Relaxed point defects in SrBi6P4O20 (P-1)

Each is one defect in a periodic cell, named by the atoms that it adds and removes. Nearby atoms may have rearranged, and its site needn't be the most stable one. Unless it was free, the lattice is the bulk crystal's, which may come from another functional.

Sr in place of one O atom (Bi18O59P12Sr4, charge +1, atomic moments summing to 0.8 μB), loosely relaxed in r2SCAN:
93
Lattice="-3.5701 -3.878 -8.6553 -7.5216 -3.164 8.6174 -9.8454 7.0768 -0.0111" pbc="T T T"
O -12.186 1.53 -7.209
Bi -6.446 -3.431 -6.837
P -9.477 -1.678 -6.413
O -3.632 -2.765 -6.106
O -8.195 -2.315 -5.839
O -9.952 -0.502 -5.544
O -9.773 2.247 -5.426
O -5.697 0.158 -5.179
O -12.743 0.462 -4.979
Bi -5.185 -2.058 -4.507
Bi -15.666 0.812 -4.265
Bi -8.573 0.771 -4.317
Bi -11.667 2.489 -4.186
O -14.601 2.865 -3.526
O -2.2 -1.477 -3.174
O -17.608 1.025 -3.081
O -10.477 1.008 -3.077
O -9.135 -1.432 -3.024
Bi -11.415 -1.087 -2.812
O -7.614 -3.392 -2.639
O -10.474 3.714 -2.611
O -6.719 -1.057 -2.388
O -13.864 -0.866 -2.439
P -15.042 -1.832 -2.333
P -7.951 -1.961 -2.177
P -10.942 5.134 -2.24
P -7.237 2.747 -2.061
O -10.048 -5.077 -2.001
P -11.424 -4.352 -2.003
O -12.817 2.035 -2.001
O -5.825 2.099 -2.028
P -14.222 2.66 -2.019
Sr -4.155 -0.749 -1.906
O -11.306 -2.937 -1.398
O -15.218 1.649 -1.423
O -8.188 1.761 -1.357
O -7.23 4.131 -1.383
O -14.28 4 -1.299
O -15.4 -1.992 -0.831
O -18.359 -0.314 -0.832
O -11.31 -0.317 -0.834
O -11.448 5.219 -0.785
O -8.324 -1.933 -0.693
Bi -10.486 1.749 -0.732
Bi -17.523 1.776 -0.706
Sr -20.831 0.074 -0.092
Sr -13.891 0 0
Sr -6.936 0.079 0.066
O -4.294 0.562 0.053
O -9.603 -5.082 0.76
Bi -17.372 -1.709 0.752
Bi -10.241 -1.707 0.773
O -12.404 1.961 0.847
O -5.723 2.73 0.809
O -16.467 0.386 0.855
O -9.464 0.406 0.86
Bi -13.252 4.572 0.867
O -13.699 -4.025 1.183
O -5.628 -1.832 1.238
O -12.66 -1.717 1.362
O -16.606 3.017 1.497
O -9.526 3.042 1.541
P -13.66 -2.71 1.973
O -7.985 -1.867 2.049
P -6.651 -2.63 2.077
O -15.053 -2.045 2.055
O -11.003 5.023 2.126
P -9.565 4.441 2.185
P -9.905 -5.031 2.255
O -6.994 1.108 2.28
P -12.782 1.872 2.332
O -13.931 0.873 2.462
O -10.254 -3.603 2.683
Bi -16.329 1.129 2.844
Bi -9.296 1.14 2.851
O -13.246 3.261 2.854
O -18.575 1.47 3.047
O -10.297 -0.938 3.092
O -11.58 1.423 3.159
O -3.573 -1.071 3.257
O -6.201 -2.722 3.56
Bi -9.16 -2.409 4.33
Bi -12.189 -0.763 4.285
Bi -5.367 -0.679 4.513
O -15.149 -0.242 5.078
O -8.248 -0.308 5.158
O -10.972 -2.026 5.473
O -12.69 2.602 5.581
O -11.091 0.681 5.739
Bi -14.977 2.821 5.82
O -17.269 2.95 6.274
O -8.858 -1.344 7.422
Bi -11.336 -0.654 7.892

Sr in place of one Bi atom (Bi17O60P12Sr4, charge -1), loosely relaxed in r2SCAN:
93
Lattice="-3.5701 -3.878 -8.6553 -7.5216 -3.164 8.6174 -9.8454 7.0768 -0.0111" pbc="T T T"
O -12.153 1.518 -7.284
O -3.569 -2.916 -6.252
O -9.906 -0.519 -5.954
Bi -5.982 -2.77 -5.846
O -8.207 -2.339 -5.61
O -9.82 2.234 -5.535
O -12.738 0.445 -5.061
O -5.799 0.351 -5.048
Bi -15.639 0.745 -4.436
Bi -8.664 0.719 -4.411
Bi -11.723 2.483 -4.239
O -14.7 2.838 -3.638
O -7.668 2.803 -3.617
O -17.549 0.975 -3.181
O -10.556 0.97 -3.216
O -2.345 -1.555 -3.067
O -9.302 -1.542 -3.063
Bi -11.553 -1.066 -2.851
O -7.589 -3.375 -2.842
Bi -4.587 -1.096 -2.848
O -10.476 3.717 -2.748
O -13.973 -0.954 -2.472
O -6.952 -0.961 -2.457
P -8.061 -2.02 -2.272
P -10.97 5.082 -2.244
O -9.972 -5.012 -2.094
P -11.389 -4.379 -2.138
O -12.874 2.078 -2.142
O -5.85 2.053 -2.099
P -14.286 2.697 -2.149
P -7.271 2.665 -2.123
O -11.41 -2.99 -1.49
O -4.461 -2.988 -1.478
O -7.298 4.06 -1.465
O -15.234 1.732 -1.415
O -8.218 1.693 -1.409
O -4.43 -0.356 -0.858
O -18.383 -0.308 -0.884
O -11.464 -0.267 -0.932
O -8.348 -2.151 -0.787
O -15.447 -2.001 -0.776
Bi -3.636 1.738 -0.764
Bi -17.548 1.787 -0.781
O -11.322 5.047 -0.751
Bi -10.54 1.707 -0.687
Sr -13.901 0.011 -0.065
Sr -11.097 -7.03 -0.04
Sr -7.036 -0.048 0
O -9.632 -4.938 0.712
Sr -10.356 -2.014 0.703
Bi -3.38 -1.756 0.704
Bi -17.336 -1.72 0.714
O -5.516 2.018 0.714
O -12.473 2.062 0.704
O -2.573 0.338 0.831
O -16.523 0.371 0.803
O -9.493 0.432 0.812
O -13.688 -4.067 1.412
O -12.76 -1.717 1.363
O -5.7 -1.722 1.37
O -16.484 2.999 1.416
O -9.559 3.063 1.451
O -15.135 -2.059 2.048
P -13.706 -2.668 2.071
P -6.649 -2.689 2.098
O -8.059 -2.064 2.097
P -9.554 4.451 2.099
O -10.963 5.101 2.071
P -9.966 -5.041 2.211
P -12.831 2.01 2.194
P -5.856 1.982 2.208
O -6.966 0.936 2.402
O -13.972 0.988 2.357
O -10.447 -3.678 2.732
O -13.289 3.394 2.685
Bi -16.345 1.123 2.788
Bi -9.374 1.122 2.784
O -11.629 1.538 3.034
O -18.583 1.573 3.004
O -3.404 -0.96 3.125
O -10.344 -0.912 3.204
O -6.232 -2.845 3.583
Bi -9.195 -2.422 4.231
Bi -12.255 -0.713 4.338
Bi -5.301 -0.722 4.376
O -8.182 -0.379 5.018
O -11.123 -2.216 5.482
O -12.75 2.348 5.546
Bi -14.979 2.79 5.798
O -11.073 0.511 5.91
O -17.371 2.964 6.203
P -11.533 1.901 6.384
O -8.791 -1.456 7.231

Bi in place of one O atom (Bi19O59P12Sr3, charge +1), loosely relaxed in r2SCAN:
93
Lattice="-3.5701 -3.878 -8.6553 -7.5216 -3.164 8.6174 -9.8454 7.0768 -0.0111" pbc="T T T"
O -12.162 1.435 -7.249
P -9.569 -1.713 -6.389
O -3.648 -2.947 -6.273
O -8.262 -2.327 -5.821
Bi -5.991 -2.891 -5.745
O -10.106 -0.591 -5.471
O -9.824 2.212 -5.475
O -12.789 0.366 -5.036
O -5.792 0.49 -4.927
Bi -15.613 0.702 -4.275
Bi -8.66 0.745 -4.327
Bi -11.734 2.507 -4.299
O -14.646 2.79 -3.662
O -7.653 2.845 -3.549
O -17.559 0.929 -3.221
O -2.342 -1.609 -3.099
O -9.294 -1.493 -3.056
O -10.573 1.001 -3.122
O -7.59 -3.35 -2.969
Bi -11.498 -1.034 -2.946
Bi -4.561 -1.091 -2.799
O -10.453 3.684 -2.822
O -14.042 -0.808 -2.508
P -11.236 -4.407 -2.267
P -8.086 -2.068 -2.277
O -6.976 -1 -2.298
P -10.974 5.028 -2.272
O -9.843 -5.028 -2.225
P -14.268 2.7 -2.152
O -12.843 2.092 -2.106
O -5.837 2.05 -2.068
P -7.267 2.671 -2.063
O -11.318 -3.013 -1.625
O -4.465 -2.999 -1.475
O -15.238 1.72 -1.468
O -7.274 4.076 -1.409
O -8.219 1.704 -1.344
O -15.474 -1.989 -0.86
O -18.421 -0.346 -0.906
O -11.461 -0.337 -0.903
O -8.484 -2.325 -0.816
Bi -10.612 1.769 -0.799
O -11.295 4.891 -0.781
Bi -13.781 -3.942 -0.682
Bi -17.58 1.751 -0.74
Bi -4.418 0.818 -0.392
Sr -13.985 0.079 -0.062
Sr -9.913 6.95 0.009
Sr -7.35 -0.254 0.108
O -9.666 -5.141 0.635
Bi -17.418 -1.824 0.638
Bi -10.443 -1.744 0.74
O -12.505 2.104 0.718
O -16.514 0.349 0.779
O -9.644 0.35 0.812
O -2.585 0.123 0.876
O -5.791 2.777 0.875
Bi -13.034 4.981 0.973
O -5.632 -1.805 1.315
O -12.745 -1.679 1.398
O -16.561 2.962 1.369
O -9.528 2.963 1.455
O -13.486 -4.057 1.628
P -6.654 -2.715 2.022
O -8.027 -1.998 1.952
O -10.971 4.974 2.046
P -10.011 -5.117 2.128
O -15.109 -2.133 2.057
P -9.548 4.344 2.118
P -13.665 -2.619 2.203
O -7.043 1.025 2.227
P -12.829 1.97 2.217
O -13.96 0.948 2.373
O -10.431 -3.701 2.561
O -13.287 3.361 2.726
Bi -16.385 1.085 2.763
Bi -9.372 1.088 2.811
O -10.352 -0.981 3
O -18.648 1.501 2.963
O -11.605 1.528 3.024
O -3.364 -1.087 3.132
O -6.286 -2.878 3.519
Bi -9.225 -2.52 4.137
Bi -5.293 -0.793 4.283
Bi -12.257 -0.714 4.4
O -8.13 -0.458 4.923
O -11.029 -2.199 5.275
O -12.789 2.344 5.465
O -10.97 0.644 5.829
Bi -15.059 2.777 5.777
O -17.398 2.943 6.205
P -11.558 2.009 6.293
O -8.623 -1.446 7.206

Bi in place of one O atom (Bi19O59P12Sr3, charge +3), loosely relaxed in r2SCAN:
93
Lattice="-3.5701 -3.878 -8.6553 -7.5216 -3.164 8.6174 -9.8454 7.0768 -0.0111" pbc="T T T"
O -12.167 1.428 -7.292
O -6.087 -0.872 -7.021
O -3.619 -2.975 -6.289
O -9.868 -0.56 -6.009
Bi -6.018 -2.956 -5.864
O -8.217 -2.44 -5.666
O -9.888 2.21 -5.543
O -12.726 0.366 -5.059
O -5.742 0.453 -4.934
Bi -8.696 0.745 -4.416
Bi -11.779 2.523 -4.286
Bi -15.626 0.725 -4.241
O -7.688 2.768 -3.598
O -14.657 2.997 -3.603
O -17.547 0.932 -3.185
O -10.61 1.007 -3.163
O -2.418 -1.628 -3.05
O -9.313 -1.464 -3.12
Bi -4.685 -1.259 -3.01
Bi -11.513 -0.991 -2.912
O -7.696 -3.384 -2.821
O -10.481 3.683 -2.81
O -14.03 -0.786 -2.494
O -6.956 -1.013 -2.375
P -11.255 -4.49 -2.252
P -8.133 -2.018 -2.282
P -11.014 5.019 -2.254
O -9.887 -5.151 -2.183
O -5.866 2.044 -2.099
O -12.87 2.178 -2.067
P -7.309 2.649 -2.103
P -14.282 2.802 -2.104
O -11.298 -3.073 -1.623
O -7.317 4.049 -1.465
O -4.488 -2.879 -1.413
O -8.247 1.68 -1.367
O -15.257 1.819 -1.443
O -18.445 -0.346 -0.867
O -11.427 -0.338 -0.88
O -8.532 -2.105 -0.802
O -15.42 -1.992 -0.84
Bi -4.11 1.035 -0.848
Bi -17.611 1.77 -0.757
Bi -10.573 1.783 -0.758
O -11.31 4.895 -0.757
Bi -13.547 -3.598 -0.635
Sr -13.985 0.169 -0.049
Sr -9.894 6.957 0
Sr -7.211 -0.129 0.105
O -9.683 -5.042 0.649
Bi -17.444 -1.726 0.726
O -5.62 1.875 0.681
Bi -10.33 -1.731 0.761
O -2.678 0.123 0.799
O -16.549 0.353 0.79
O -12.489 2.16 0.766
O -9.574 0.346 0.859
Bi -13.042 4.952 0.977
O -5.666 -1.76 1.344
O -12.745 -1.714 1.357
O -16.532 2.976 1.366
O -9.532 2.945 1.464
P -6.669 -2.705 2.031
O -8.077 -2.04 1.978
P -10.026 -5.094 2.142
O -15.087 -2.034 2.103
P -9.537 4.339 2.105
O -10.959 4.979 2.057
P -13.671 -2.598 2.213
P -5.888 1.908 2.205
P -12.821 1.984 2.26
O -13.972 0.983 2.391
O -7.025 0.901 2.467
O -10.513 -3.713 2.636
Bi -16.403 1.124 2.771
O -13.242 3.375 2.808
Bi -9.367 1.088 2.865
O -18.649 1.56 2.979
O -3.361 -1.09 3.142
O -10.366 -1.001 3.111
O -11.613 1.479 3.056
O -6.316 -2.873 3.533
Bi -9.219 -2.57 4.16
Bi -5.306 -0.804 4.303
Bi -12.255 -0.693 4.383
O -8.139 -0.54 4.942
O -11.113 -2.275 5.419
O -12.783 2.369 5.489
O -10.946 0.659 5.841
Bi -15.08 2.778 5.811
O -17.461 2.952 6.186
P -11.548 2.026 6.301
O -8.699 -1.44 7.249

Bi in place of one O atom (Bi19O59P12Sr3, charge +5), loosely relaxed in r2SCAN:
93
Lattice="-3.5701 -3.878 -8.6553 -7.5216 -3.164 8.6174 -9.8454 7.0768 -0.0111" pbc="T T T"
O -12.255 1.548 -7.25
P -9.455 -1.846 -6.382
O -3.588 -2.898 -6.247
Bi -6.241 -3.131 -6.108
O -9.909 -0.495 -5.818
O -8.215 -2.357 -5.6
O -9.868 2.241 -5.537
O -12.762 0.469 -5.015
Bi -8.64 0.774 -4.375
Bi -4.57 -1.114 -4.329
Bi -11.772 2.471 -4.267
Bi -15.599 0.82 -3.967
O -14.61 3.01 -3.599
O -10.536 1.03 -3.152
O -2.387 -1.654 -3.135
O -9.161 -1.361 -3.109
O -17.581 1.01 -3.042
Bi -11.432 -1.062 -2.923
O -7.671 -3.368 -2.716
O -10.428 3.697 -2.687
O -6.726 -1.018 -2.472
O -13.875 -0.944 -2.412
P -14.972 -1.996 -2.29
P -7.96 -1.916 -2.283
P -10.932 5.076 -2.331
P -11.432 -4.342 -2.101
O -12.828 2.161 -2.066
P -7.255 2.735 -2.081
P -14.233 2.796 -2.109
O -10.068 -5.087 -2.049
O -5.807 2.18 -1.985
O -15.234 1.74 -1.559
O -11.319 -2.923 -1.51
Bi -3.63 -0.889 -1.36
O -8.211 1.707 -1.423
O -7.364 4.104 -1.383
O -4.456 -2.98 -1.276
O -11.309 -0.301 -0.924
O -11.49 5.222 -0.866
O -15.238 -2.301 -0.78
O -8.38 -1.901 -0.792
O -18.463 -0.28 -0.808
Bi -10.45 1.774 -0.812
Bi -17.571 1.807 -0.699
Sr -11.082 -6.943 -0.114
Sr -13.925 0.128 -0.066
Sr -7.038 0.035 0.045
Bi -10.321 -1.716 0.524
O -3.055 0.143 0.572
O -9.647 -4.879 0.707
Bi -17.49 -1.657 0.819
O -16.516 0.386 0.804
O -9.503 0.38 0.821
O -5.552 2.158 0.771
O -12.563 2.217 0.909
O -12.73 -1.704 1.162
O -13.76 -4.021 1.256
O -5.652 -1.735 1.396
O -16.439 3.01 1.448
Bi -13.194 4.629 1.368
O -9.6 3.051 1.502
P -13.743 -2.59 1.858
O -15.126 -1.966 1.948
P -6.644 -2.676 2.109
O -8.073 -2.048 2.059
P -9.61 4.441 2.148
O -11.05 5.049 2.139
P -9.957 -5.064 2.181
O -6.992 0.981 2.407
P -12.861 1.882 2.381
O -13.939 0.808 2.461
O -10.525 -3.71 2.783
Bi -16.343 1.113 2.81
Bi -9.357 1.14 2.815
O -18.58 1.615 2.997
O -13.368 3.219 3.038
O -3.468 -1.157 3.231
O -10.351 -0.929 3.181
O -11.63 1.421 3.153
O -13.313 -2.775 3.364
O -6.315 -2.787 3.623
Bi -9.035 -2.318 4.139
Bi -12.266 -0.671 4.342
Bi -5.409 -0.722 4.547
O -15.109 -0.288 5.034
O -8.179 -0.329 5.029
O -11.288 -2.54 5.315
O -12.669 2.44 5.712
O -10.966 0.519 5.773
Bi -14.989 2.782 5.871
O -17.392 2.991 6.123
O -8.918 -1.308 7.274
Bi -11.28 -0.67 8.008

Bi in place of one O atom (Bi19O59P12Sr3, charge -1), loosely relaxed in r2SCAN:
93
Lattice="-3.5701 -3.878 -8.6553 -7.5216 -3.164 8.6174 -9.8454 7.0768 -0.0111" pbc="T T T"
O -12.121 1.479 -7.202
O -5.985 -0.897 -6.871
P -9.432 -1.718 -6.494
O -3.482 -2.948 -6.098
O -8.256 -2.433 -5.791
Bi -5.904 -2.938 -5.66
O -9.988 -0.556 -5.628
O -9.828 2.228 -5.482
O -12.64 0.324 -5.008
Bi -15.67 0.618 -4.418
Bi -8.68 0.742 -4.325
Bi -11.734 2.499 -4.287
O -14.63 2.675 -3.696
O -7.816 2.926 -3.594
O -17.598 0.922 -3.227
O -9.395 -1.637 -3.139
O -2.311 -1.529 -3.1
Bi -4.602 -1.115 -3.064
O -10.576 0.981 -3.117
O -7.619 -3.425 -2.981
Bi -11.571 -1.059 -2.892
O -10.482 3.712 -2.801
O -14.04 -0.843 -2.491
P -8.156 -2.125 -2.352
O -7.083 -1.036 -2.449
P -10.96 5.08 -2.275
O -9.908 -4.942 -2.163
P -11.318 -4.346 -2.191
O -5.871 2.32 -2.207
P -14.283 2.667 -2.182
O -12.847 2.078 -2.091
P -7.342 2.756 -2.127
O -4.504 -2.994 -1.603
O -11.441 -2.975 -1.508
O -15.234 1.717 -1.434
O -8.203 1.697 -1.417
O -7.447 4.118 -1.398
O -8.523 -2.349 -0.879
O -18.39 -0.334 -0.91
O -11.483 -0.31 -0.883
O -15.476 -1.941 -0.805
Bi -17.564 1.751 -0.766
Bi -10.656 1.788 -0.782
O -11.259 4.95 -0.777
Bi -14.103 -4.355 -0.555
Bi -4.577 0.295 -0.578
Sr -7.455 -0.297 0.041
Sr -13.974 0.054 -0.042
Sr -9.833 7.006 0.039
O -9.602 -5.133 0.715
Bi -17.368 -1.817 0.659
O -12.493 2.058 0.74
Bi -10.479 -1.754 0.811
Bi -3.225 -1.846 0.768
O -16.501 0.33 0.783
O -9.682 0.387 0.797
O -5.435 2.78 0.828
O -2.194 0.238 1.058
O -5.71 -1.816 1.349
O -16.558 2.933 1.348
O -12.718 -1.705 1.402
O -9.455 3.003 1.446
O -8.089 -2.061 1.937
P -6.699 -2.754 2.026
O -7.008 1.129 2.014
O -15.089 -2.059 2.062
P -9.914 -5.084 2.215
P -13.666 -2.603 2.225
P -12.816 1.959 2.24
P -9.482 4.363 2.165
O -10.896 4.957 2.18
O -13.857 0.835 2.394
O -10.394 -3.668 2.604
Bi -16.325 1.078 2.77
Bi -9.326 1.141 2.768
O -13.407 3.251 2.81
O -10.309 -0.929 2.98
O -18.52 1.619 3.043
O -11.535 1.629 3.039
O -3.407 -1.071 3.147
O -6.371 -2.927 3.529
O -13.344 -2.581 3.727
Bi -9.203 -2.444 4.172
Bi -5.306 -0.787 4.252
Bi -12.282 -0.624 4.421
O -8.186 -0.349 4.987
O -11.064 -2.183 5.212
O -12.783 2.266 5.513
Bi -15.054 2.792 5.759
O -10.965 0.591 5.937
O -17.364 2.972 6.205
P -11.548 1.968 6.357
O -8.682 -1.454 7.215

Bi in place of one O atom (Bi19O59P12Sr3, charge -3), loosely relaxed in r2SCAN:
93
Lattice="-3.5701 -3.878 -8.6553 -7.5216 -3.164 8.6174 -9.8454 7.0768 -0.0111" pbc="T T T"
O -12.113 1.432 -7.131
O -5.995 -0.892 -6.992
O -3.505 -2.834 -6.369
P -9.383 -1.804 -6.399
O -9.873 -0.459 -5.818
Bi -5.765 -2.737 -5.627
O -8.183 -2.332 -5.59
O -9.745 2.316 -5.433
O -12.774 0.086 -5.053
Bi -8.65 0.782 -4.349
Bi -11.737 2.381 -4.267
O -14.678 2.687 -3.778
Bi -2.576 -1.798 -3.656
O -17.595 1.018 -3.189
O -9.604 -1.95 -3.113
Bi -5.237 -0.966 -3.092
O -10.52 0.839 -3.1
O -7.578 -3.32 -2.838
Bi -11.657 -1.138 -2.821
O -10.188 3.434 -2.619
O -14.029 -0.764 -2.401
O -7.59 -0.817 -2.268
O -9.887 -4.841 -2.239
P -11.34 -4.295 -2.161
P -8.367 -2.129 -2.228
P -15.058 -1.887 -2.226
P -14.377 2.727 -2.242
O -12.916 2.215 -2.109
O -5.812 2.107 -2.024
P -7.221 2.728 -2.037
P -10.673 4.763 -1.989
O -4.768 -2.954 -1.667
O -15.284 1.708 -1.529
O -7.217 4.137 -1.409
O -11.507 -3.026 -1.307
O -8.173 1.809 -1.268
Bi -17.625 1.843 -0.994
O -18.297 -0.306 -0.9
O -11.467 -0.325 -0.853
O -8.641 -2.427 -0.757
O -15.418 -1.939 -0.735
Bi -3.572 1.589 -0.734
Bi -10.512 1.756 -0.708
O -4.662 -0.254 -0.536
O -10.944 4.604 -0.501
Sr -13.938 0.137 -0.066
Sr -9.862 6.951 0.041
Sr -7.028 -0.017 0.067
O -9.81 -5.015 0.337
O -2.361 0.216 0.507
Bi -10.446 -1.761 0.729
Bi -17.239 -1.684 0.689
Bi -3.484 -1.62 0.691
O -12.477 2.055 0.73
O -16.367 0.353 0.795
O -9.49 0.361 0.794
O -5.489 2.241 0.777
O -12.765 -1.688 1.236
O -9.5 2.964 1.361
O -16.392 3.096 1.361
O -5.68 -1.614 1.542
P -9.924 -4.991 1.853
O -8.062 -1.975 1.937
P -13.626 -2.608 2.102
P -6.686 -2.637 2.098
O -15.078 -2.088 2.081
P -9.53 4.305 2.132
O -10.924 4.97 2.144
P -12.832 2.006 2.216
O -10.304 -3.592 2.345
O -13.879 0.888 2.403
O -6.96 1.04 2.384
O -18.465 1.559 2.441
Bi -16.306 1.186 2.72
O -13.436 3.32 2.716
Bi -9.35 1.138 2.783
O -10.476 -0.873 3.033
O -3.449 -1.071 3.077
O -11.574 1.697 3.053
O -6.422 -2.827 3.617
O -13.162 -2.516 3.587
Bi -12.092 4.558 4.144
Bi -5.302 -0.648 4.239
Bi -9.171 -2.231 4.282
Bi -12.226 -0.527 4.464
O -8.138 -0.033 5.04
O -15.132 -0.312 5.087
O -11.037 -1.989 5.49
O -12.729 2.315 5.581
Bi -14.934 2.789 5.769
O -10.894 0.677 5.938
O -17.141 2.723 6.423
O -8.65 -1.571 6.988

Bi in place of one O atom (Bi19O59P12Sr3, charge +2, atomic moments summing to 0.8 μB), loosely relaxed in r2SCAN:
93
Lattice="-3.5701 -3.878 -8.6553 -7.5216 -3.164 8.6174 -9.8454 7.0768 -0.0111" pbc="T T T"
O -12.165 1.44 -7.288
O -3.612 -2.964 -6.29
O -9.908 -0.55 -5.898
Bi -5.962 -2.939 -5.813
O -8.208 -2.418 -5.681
O -9.869 2.212 -5.531
O -12.752 0.361 -5.075
O -5.765 0.5 -4.859
Bi -8.683 0.744 -4.388
Bi -15.609 0.651 -4.309
Bi -11.773 2.513 -4.284
O -14.713 2.726 -3.645
O -7.697 2.82 -3.599
O -17.512 0.923 -3.193
O -10.61 0.989 -3.173
O -2.404 -1.618 -3.097
O -9.326 -1.466 -3.125
Bi -4.734 -1.251 -3.017
Bi -11.522 -1.02 -2.894
O -7.694 -3.373 -2.814
O -10.485 3.683 -2.822
O -14.093 -0.745 -2.5
O -6.992 -0.988 -2.382
P -8.146 -2.01 -2.277
P -11.024 5.027 -2.28
O -9.863 -5.177 -2.2
P -11.213 -4.466 -2.248
O -12.87 2.123 -2.095
O -5.867 2.123 -2.095
P -14.309 2.688 -2.139
P -7.324 2.685 -2.105
O -11.197 -3.048 -1.65
O -4.546 -2.967 -1.545
O -15.244 1.742 -1.376
O -8.246 1.686 -1.391
O -7.374 4.074 -1.44
O -18.426 -0.348 -0.861
O -11.436 -0.344 -0.878
O -8.533 -2.091 -0.796
O -15.449 -1.997 -0.842
Bi -4.18 1.017 -0.776
Bi -17.583 1.761 -0.766
Bi -10.606 1.771 -0.763
O -11.326 4.902 -0.785
Bi -13.576 -3.64 -0.611
Sr -13.98 0.083 -0.023
Sr -9.907 6.966 -0.008
Sr -7.214 -0.101 0.097
O -9.673 -5.041 0.647
Bi -17.441 -1.733 0.72
O -5.679 2.017 0.716
O -12.487 2.069 0.723
Bi -10.333 -1.75 0.794
O -2.648 0.141 0.799
O -16.549 0.341 0.805
O -9.582 0.351 0.857
Bi -13.069 5.012 0.945
O -5.671 -1.753 1.307
O -16.542 2.983 1.358
O -9.519 2.951 1.437
O -12.696 -1.653 1.479
O -13.497 -4.018 1.661
P -6.674 -2.692 2.01
O -8.071 -2.016 1.957
O -10.965 4.974 2.02
P -10.011 -5.086 2.14
O -15.065 -2.077 2.09
P -9.542 4.341 2.086
P -5.903 1.947 2.242
P -12.836 1.966 2.217
P -13.63 -2.582 2.267
O -13.97 0.95 2.385
O -7.02 0.907 2.477
O -10.478 -3.7 2.634
O -13.304 3.36 2.698
Bi -16.4 1.125 2.782
Bi -9.374 1.096 2.866
O -18.64 1.542 2.968
O -11.618 1.537 3.046
O -3.364 -1.117 3.111
O -10.344 -0.984 3.107
O -6.302 -2.852 3.508
Bi -9.232 -2.548 4.223
Bi -5.287 -0.818 4.305
Bi -12.238 -0.663 4.423
O -8.12 -0.527 4.949
O -11.057 -2.173 5.466
O -12.821 2.289 5.487
O -10.904 0.692 5.84
Bi -15.082 2.787 5.813
O -17.457 2.955 6.178
P -11.566 2.025 6.303
O -8.65 -1.401 7.273

Bi in place of one O atom (Bi19O59P12Sr3, charge +4, atomic moments summing to 0.8 μB), loosely relaxed in r2SCAN:
93
Lattice="-3.5701 -3.878 -8.6553 -7.5216 -3.164 8.6174 -9.8454 7.0768 -0.0111" pbc="T T T"
O -12.175 1.411 -7.285
O -6.212 -0.903 -7.061
O -3.613 -2.996 -6.298
Bi -6.054 -3.01 -5.919
O -9.857 -0.549 -5.944
O -8.224 -2.46 -5.625
O -9.894 2.23 -5.534
O -12.735 0.381 -5.04
Bi -8.688 0.783 -4.393
Bi -11.784 2.549 -4.294
Bi -15.641 0.71 -4.247
O -7.641 2.804 -3.587
O -14.643 3.071 -3.607
Bi -4.659 -1.378 -3.282
O -17.549 0.924 -3.175
O -10.615 1.026 -3.159
O -2.414 -1.683 -3.097
O -9.25 -1.4 -3.086
Bi -11.475 -0.964 -2.944
O -7.701 -3.383 -2.807
O -10.455 3.673 -2.808
O -13.999 -0.825 -2.499
O -6.852 -1.034 -2.393
P -11.274 -4.54 -2.254
P -8.072 -1.997 -2.277
P -11.018 5.003 -2.267
O -9.909 -5.193 -2.169
P -7.309 2.672 -2.083
P -14.283 2.877 -2.101
O -5.873 2.048 -2.042
O -12.879 2.241 -2.043
O -11.293 -3.101 -1.626
O -4.484 -2.77 -1.458
O -8.261 1.69 -1.38
O -15.265 1.913 -1.43
O -7.32 4.061 -1.427
O -11.401 -0.346 -0.894
O -8.465 -2.06 -0.788
O -15.377 -1.991 -0.82
O -18.456 -0.347 -0.849
Bi -4.086 1.147 -0.818
Bi -10.565 1.792 -0.763
O -11.331 4.879 -0.771
Bi -17.619 1.777 -0.743
Bi -13.399 -3.431 -0.617
Sr -13.989 0.235 -0.086
Sr -9.895 6.944 -0.012
Sr -7.178 -0.085 0.101
O -9.708 -5.002 0.641
Bi -17.449 -1.714 0.732
Bi -10.258 -1.725 0.734
O -5.59 1.924 0.725
O -2.728 0.082 0.759
O -16.544 0.362 0.781
O -12.479 2.185 0.795
O -9.551 0.339 0.868
Bi -13.042 4.887 0.94
O -12.802 -1.818 1.212
O -5.687 -1.755 1.347
O -16.537 2.982 1.353
O -9.534 2.928 1.497
P -6.681 -2.707 2.031
O -8.108 -2.058 2.002
P -10.036 -5.098 2.134
O -15.109 -1.998 2.122
P -9.546 4.332 2.121
O -10.977 4.96 2.06
P -13.725 -2.625 2.172
P -5.884 1.926 2.248
P -12.816 1.962 2.285
O -13.955 0.944 2.382
O -7.026 0.918 2.468
O -10.552 -3.739 2.667
Bi -16.396 1.129 2.764
Bi -9.373 1.074 2.884
O -13.252 3.343 2.85
O -18.643 1.568 2.953
O -3.384 -1.114 3.135
O -10.395 -1.028 3.146
O -11.615 1.445 3.081
O -6.339 -2.879 3.534
O -13.233 -2.716 3.611
Bi -9.221 -2.603 4.147
Bi -5.312 -0.816 4.318
Bi -12.266 -0.721 4.406
O -8.153 -0.572 4.944
O -11.22 -2.411 5.484
O -12.777 2.365 5.518
Bi -15.087 2.781 5.824
O -10.954 0.623 5.866
O -17.483 2.954 6.181
P -11.537 2.004 6.309
O -8.74 -1.446 7.26
